Relaxed structures: F-43m SiGe(110) on R-3c InF3(01-12)

4 cells of SiGe(110) on 3 of InF3(01-12), with [001] along [01-1-1]; the film is strained by +3.9% and −2.5% in the plane and −0.8% along its normal. The learned potential PET-MAD placed the film on the substrate, for up to three pairs of terminations. DFT then relaxed up to 6 Å on each side of the interface, with the rest of the substrate held and the rest of the film rigid, and the same atoms of each slab alone.

The interface (F90Ge48H8In30Si48), relaxed in r2SCAN+rVV10:
224
Lattice="0 5.7461 0 -15.2481 0 0 0 0 56" pbc="T T F"
F -13.598 5.462 6.709
F -8.516 5.462 6.709
F -3.433 5.462 6.709
F -11.699 3.515 7.88
F -6.616 3.515 7.88
F -1.533 3.515 7.88
F -10.982 0.676 7.969
F -5.899 0.676 7.969
F -0.817 0.676 7.969
In -12.705 5.303 8.433
In -7.622 5.303 8.433
In -2.54 5.303 8.433
In -10.197 2.406 8.68
In -5.114 2.406 8.68
In -0.031 2.406 8.68
F -13.542 1.412 9.088
F -8.46 1.412 9.088
F -3.377 1.412 9.088
F -14.325 4.131 9.159
F -9.242 4.131 9.159
F -4.16 4.131 9.159
F -11.999 5.039 10.4
F -6.916 5.039 10.4
F -1.833 5.039 10.4
F -11.055 2.148 10.524
F -5.972 2.148 10.524
F -0.889 2.148 10.524
F -14.376 0.093 11.758
F -9.293 0.093 11.758
F -4.21 0.093 11.758
F -13.595 2.967 11.763
F -8.513 2.967 11.763
F -3.43 2.967 11.763
In -10.165 1.875 12.363
In -5.083 1.875 12.363
In 0 1.875 12.363
In -12.707 4.748 12.363
In -7.624 4.748 12.363
In -2.541 4.748 12.363
F -11.839 0.795 12.963
F -6.756 0.795 12.963
F -1.673 0.795 12.963
F -11.033 3.668 12.963
F -5.951 3.668 12.963
F -0.868 3.668 12.963
F -14.443 1.563 14.256
F -9.36 1.563 14.256
F -4.277 1.563 14.256
F -13.512 4.436 14.256
F -8.43 4.436 14.256
F -3.347 4.436 14.256
F -11.839 2.33 15.548
F -6.756 2.33 15.548
F -1.673 2.33 15.548
F -11.033 5.204 15.548
F -5.951 5.204 15.548
F -0.868 5.204 15.548
In -10.165 1.25 16.148
In -5.083 1.25 16.148
In 0 1.25 16.148
In -12.707 4.123 16.148
In -7.624 4.123 16.148
In -2.541 4.123 16.148
F -13.575 0.17 16.748
F -8.492 0.17 16.748
F -3.409 0.17 16.748
F -14.38 3.043 16.748
F -9.297 3.043 16.748
F -4.215 3.043 16.748
F -10.971 0.938 18.04
F -5.888 0.938 18.04
F -0.805 0.938 18.04
F -11.901 3.811 18.04
F -6.819 3.811 18.04
F -1.736 3.811 18.04
F -13.575 1.705 19.333
F -8.492 1.705 19.333
F -3.409 1.705 19.333
F -14.38 4.579 19.333
F -9.297 4.579 19.333
F -4.215 4.579 19.333
In -12.694 3.499 19.867
In -7.614 3.495 19.91
In -2.542 3.5 19.862
In -15.236 0.62 19.976
In -10.148 0.618 19.996
In -5.066 0.615 19.982
F -5.963 2.4 20.541
F -11.835 5.273 20.523
F -6.768 5.29 20.517
F -1.673 5.272 20.503
F -11.059 2.404 20.556
F -0.944 2.38 20.587
F -13.609 3.207 21.666
F -3.444 3.245 21.68
F -8.321 3.123 21.824
F -14.512 0.347 21.9
F -4.346 0.345 21.928
F -9.549 0.309 21.994
F -0.601 3.973 22.986
F -1.621 1.047 23.076
F -11.803 1.206 23.254
In -2.319 2.924 23.348
F -10.946 3.907 23.268
F -5.854 4.141 23.329
F -6.545 1.107 23.463
In -12.762 2.981 23.49
In -7.461 2.91 23.687
In -15.221 0.007 23.912
In -10.234 0.01 24.014
In -4.743 0.068 24.017
F -14.475 2.016 24.077
F -4.025 2.11 24.126
F -2.894 4.747 24.062
F -13.304 4.858 24.103
F -8.507 4.567 24.299
F -9.101 1.835 24.429
F -1.688 2.781 25.494
F -12.725 2.837 25.709
F -6.23 2.828 25.671
Ge -7.475 0.17 26.65
Ge -11.246 0.267 26.602
Ge -15.189 0.388 26.573
Ge -3.944 0.52 26.601
Si -1.883 1.756 26.813
Si -13.151 1.685 26.865
Si -5.863 1.859 27.01
Si -9.309 1.462 27.251
Si -15.188 4.691 28.542
Ge -1.901 3.313 28.63
Si -11.387 4.657 28.603
Si -3.794 4.802 28.563
Ge -13.291 3.22 28.693
Ge -9.438 3.321 28.699
Ge -5.678 3.373 28.782
Si -7.573 4.782 28.752
Ge -15.208 0.375 30.537
Ge -11.394 0.371 30.556
Ge -3.74 0.408 30.571
Si -13.301 1.819 30.624
Si -9.494 1.828 30.617
Si -5.641 1.856 30.63
Si -1.851 1.873 30.577
Ge -7.567 0.441 30.655
Ge -13.29 3.279 32.538
Ge -9.478 3.279 32.538
Ge -5.666 3.279 32.538
Ge -1.854 3.279 32.538
Si -15.196 4.727 32.538
Si -11.384 4.727 32.538
Si -7.572 4.727 32.538
Si -3.76 4.727 32.538
Ge -15.196 0.406 34.477
Ge -11.384 0.406 34.477
Ge -7.572 0.406 34.477
Ge -3.76 0.406 34.477
Si -13.29 1.854 34.477
Si -9.478 1.854 34.477
Si -5.666 1.854 34.477
Si -1.854 1.854 34.477
Ge -13.29 3.279 36.417
Ge -9.478 3.279 36.417
Ge -5.666 3.279 36.417
Ge -1.854 3.279 36.417
Si -15.196 4.727 36.417
Si -11.384 4.727 36.417
Si -7.572 4.727 36.417
Si -3.76 4.727 36.417
Ge -15.196 0.406 38.357
Ge -11.384 0.406 38.357
Ge -7.572 0.406 38.357
Ge -3.76 0.406 38.357
Si -13.29 1.854 38.357
Si -9.478 1.854 38.357
Si -5.666 1.854 38.357
Si -1.854 1.854 38.357
Ge -13.29 3.279 40.297
Ge -9.478 3.279 40.297
Ge -5.666 3.279 40.297
Ge -1.854 3.279 40.297
Si -15.196 4.727 40.297
Si -11.384 4.727 40.297
Si -7.572 4.727 40.297
Si -3.76 4.727 40.297
Ge -15.196 0.406 42.236
Ge -11.384 0.406 42.236
Ge -7.572 0.406 42.236
Ge -3.76 0.406 42.236
Si -13.29 1.854 42.236
Si -9.478 1.854 42.236
Si -5.666 1.854 42.236
Si -1.854 1.854 42.236
Ge -13.285 3.277 44.172
Ge -9.473 3.277 44.172
Ge -5.661 3.277 44.172
Ge -1.849 3.277 44.172
Si -15.193 4.725 44.175
Si -11.381 4.725 44.175
Si -7.569 4.725 44.175
Si -3.757 4.725 44.175
Ge -15.188 0.406 46.108
Ge -11.376 0.406 46.108
Ge -7.564 0.406 46.108
Ge -3.752 0.406 46.108
Si -13.284 1.844 46.108
Si -9.472 1.844 46.108
Si -5.659 1.844 46.108
Si -1.847 1.844 46.108
Ge -13.282 3.304 47.99
Ge -9.47 3.304 47.99
Ge -5.657 3.304 47.99
Ge -1.845 3.304 47.99
Si -15.188 4.701 48.007
Si -11.376 4.701 48.007
Si -7.564 4.701 48.007
Si -3.752 4.701 48.007
H -13.283 2.459 49.275
H -9.471 2.459 49.275
H -5.659 2.459 49.275
H -1.847 2.459 49.275
H -15.181 5.528 49.25
H -11.369 5.528 49.25
H -7.557 5.528 49.25
H -3.745 5.528 49.25

The strained slab of F-43m SiGe(110) alone (Ge48H8Si48), relaxed in r2SCAN+rVV10:
104
Lattice="0 5.7461 0 -15.2481 0 0 0 0 35.84" pbc="T T F"
Ge -15.197 0.246 6.549
Ge -11.385 0.246 6.549
Ge -7.573 0.246 6.55
Ge -3.76 0.246 6.55
Si -13.291 1.433 7.318
Si -9.479 1.433 7.318
Si -5.666 1.433 7.318
Si -1.854 1.433 7.318
Ge -13.289 3.333 8.711
Ge -9.477 3.333 8.711
Ge -5.665 3.333 8.711
Ge -1.852 3.333 8.711
Si -15.194 4.763 8.663
Si -11.383 4.764 8.663
Si -7.571 4.763 8.663
Si -3.758 4.763 8.663
Ge -15.196 0.386 10.644
Ge -11.384 0.387 10.644
Ge -7.572 0.387 10.644
Ge -3.76 0.387 10.644
Si -13.29 1.841 10.647
Si -9.478 1.841 10.647
Si -5.666 1.841 10.648
Si -1.854 1.841 10.647
Ge -13.29 3.272 12.595
Ge -9.478 3.272 12.595
Ge -5.666 3.272 12.595
Ge -1.854 3.272 12.595
Si -15.196 4.72 12.595
Si -11.384 4.72 12.595
Si -7.572 4.72 12.595
Si -3.76 4.72 12.595
Ge -15.197 0.399 14.535
Ge -11.384 0.399 14.535
Ge -7.572 0.399 14.535
Ge -3.76 0.399 14.535
Si -13.29 1.847 14.535
Si -9.478 1.847 14.535
Si -5.666 1.847 14.535
Si -1.854 1.847 14.535
Ge -13.29 3.272 16.475
Ge -9.478 3.272 16.475
Ge -5.666 3.272 16.475
Ge -1.854 3.272 16.475
Si -15.196 4.72 16.475
Si -11.384 4.72 16.475
Si -7.572 4.72 16.475
Si -3.76 4.72 16.475
Ge -15.197 0.399 18.415
Ge -11.384 0.399 18.415
Ge -7.572 0.399 18.415
Ge -3.76 0.399 18.415
Si -13.29 1.847 18.415
Si -9.478 1.847 18.415
Si -5.666 1.847 18.415
Si -1.854 1.847 18.415
Ge -13.29 3.272 20.355
Ge -9.478 3.272 20.355
Ge -5.666 3.272 20.355
Ge -1.854 3.272 20.355
Si -15.196 4.72 20.355
Si -11.384 4.72 20.355
Si -7.572 4.72 20.355
Si -3.76 4.72 20.355
Ge -15.197 0.399 22.294
Ge -11.384 0.399 22.294
Ge -7.572 0.399 22.294
Ge -3.76 0.399 22.294
Si -13.29 1.847 22.294
Si -9.478 1.847 22.294
Si -5.666 1.847 22.294
Si -1.854 1.847 22.294
Ge -13.286 3.271 24.23
Ge -9.474 3.271 24.23
Ge -5.662 3.271 24.23
Ge -1.85 3.271 24.23
Si -15.194 4.718 24.232
Si -11.381 4.718 24.232
Si -7.569 4.718 24.232
Si -3.757 4.718 24.232
Ge -15.188 0.4 26.166
Ge -11.377 0.4 26.166
Ge -7.564 0.4 26.166
Ge -3.752 0.4 26.166
Si -13.284 1.838 26.166
Si -9.472 1.838 26.166
Si -5.66 1.838 26.166
Si -1.848 1.838 26.166
Ge -13.282 3.297 28.048
Ge -9.47 3.297 28.048
Ge -5.658 3.297 28.048
Ge -1.846 3.297 28.048
Si -15.189 4.694 28.064
Si -11.377 4.694 28.064
Si -7.565 4.694 28.064
Si -3.753 4.694 28.064
H -13.284 2.453 29.333
H -9.472 2.453 29.333
H -5.66 2.453 29.333
H -1.848 2.453 29.333
H -15.182 5.522 29.308
H -11.37 5.522 29.308
H -7.558 5.522 29.308
H -3.746 5.522 29.308
